Relaxed point defects in HfGe (Pnma)

Each is one defect in a periodic cell, named by the atoms that it adds and removes. Nearby atoms may have rearranged, and its site needn't be the most stable one. Unless it was free, the lattice is the bulk crystal's, which may come from another functional.

Pd in place of one Hf atom (Ge24Hf23Pd), relaxed in r2SCAN:
48
Lattice="6.9618 -3.9141 -5.3295 6.9618 -3.9141 5.3295 6.9618 -15.6564 0" pbc="T T T"
Hf 8.199 -6.878 -4.623
Ge 10.113 -12.701 -4.509
Ge 13.641 -16.657 -3.529
Ge 6.652 -4.876 -3.51
Hf 11.698 -14.652 -3.413
Hf 11.693 -10.745 -3.368
Hf 4.698 -2.916 -3.383
Hf 9.212 -12.706 -1.978
Hf 9.199 -8.816 -1.958
Hf 16.175 -20.589 -1.949
Ge 14.26 -14.669 -1.859
Ge 7.285 -6.861 -1.854
Ge 14.255 -18.591 -1.788
Ge 7.295 -10.775 -1.835
Ge 10.804 -14.675 -0.892
Ge 17.734 -18.595 -0.848
Ge 10.796 -10.751 -0.821
Ge 10.779 -6.86 -0.838
Ge 3.837 -2.942 -0.827
Hf 12.687 -16.623 -0.748
Hf 12.684 -12.713 -0.725
Hf 5.714 -8.82 -0.728
Hf 12.692 -8.779 -0.724
Hf 5.734 -4.908 -0.742
Hf 15.159 -18.573 0.719
Hf 15.145 -14.675 0.7
Hf 8.208 -10.728 0.7
Hf 8.198 -6.829 0.705
Ge 17.07 -20.524 0.817
Ge 10.048 -16.634 0.771
Ge 10.032 -12.745 0.762
Ge 10.112 -8.792 0.825
Ge 3.149 -4.899 0.829
Pd 8.423 -14.707 1.242
Ge 13.575 -16.651 1.816
Ge 13.561 -12.733 1.827
Ge 6.632 -8.784 1.824
Ge 6.632 -4.845 1.824
Hf 11.652 -14.689 1.941
Hf 11.66 -10.782 1.943
Hf 4.715 -2.931 1.935
Hf 16.182 -20.558 3.354
Hf 9.216 -12.69 3.375
Hf 9.211 -8.798 3.371
Ge 7.302 -6.838 3.498
Ge 14.329 -18.587 3.664
Ge 10.78 -10.754 4.497
Hf 12.673 -16.645 4.598

Pd in place of one Ge atom (Ge23Hf24Pd), relaxed in r2SCAN:
48
Lattice="6.9618 -3.9141 -5.3295 6.9618 -3.9141 5.3295 6.9618 -15.6564 0" pbc="T T T"
Hf 8.204 -6.842 -4.612
Ge 10.109 -12.736 -4.489
Ge 13.611 -16.678 -3.457
Ge 6.645 -4.849 -3.463
Hf 11.701 -14.688 -3.381
Hf 11.678 -10.768 -3.38
Hf 4.676 -2.937 -3.42
Hf 16.154 -20.547 -1.949
Pd 14.178 -18.592 -1.93
Hf 9.21 -12.718 -1.944
Hf 9.199 -8.819 -1.948
Ge 14.26 -14.668 -1.834
Ge 7.298 -10.773 -1.825
Ge 7.289 -6.862 -1.837
Ge 10.773 -6.845 -0.851
Ge 17.739 -18.603 -0.837
Ge 10.785 -14.67 -0.837
Ge 10.782 -10.759 -0.826
Ge 3.855 -2.935 -0.841
Hf 12.692 -16.619 -0.691
Hf 12.686 -12.706 -0.707
Hf 5.726 -8.827 -0.704
Hf 12.689 -8.801 -0.7
Hf 5.727 -4.916 -0.69
Hf 15.146 -18.588 0.687
Hf 8.204 -14.674 0.663
Hf 15.166 -14.683 0.713
Hf 8.201 -10.77 0.722
Hf 8.194 -6.84 0.707
Ge 17.054 -20.536 0.831
Ge 10.108 -16.631 0.836
Ge 10.107 -12.71 0.844
Ge 10.09 -8.807 0.831
Ge 3.147 -4.892 0.831
Ge 13.59 -16.633 1.846
Ge 13.595 -12.714 1.837
Ge 6.633 -8.807 1.843
Ge 6.628 -4.891 1.848
Hf 11.678 -14.667 1.948
Hf 4.721 -2.936 1.943
Hf 11.689 -10.751 1.951
Hf 16.182 -20.551 3.385
Hf 9.201 -12.73 3.39
Hf 9.217 -8.798 3.39
Ge 14.257 -18.595 3.477
Ge 7.304 -6.843 3.503
Ge 10.779 -10.78 4.496
Hf 12.696 -16.642 4.633
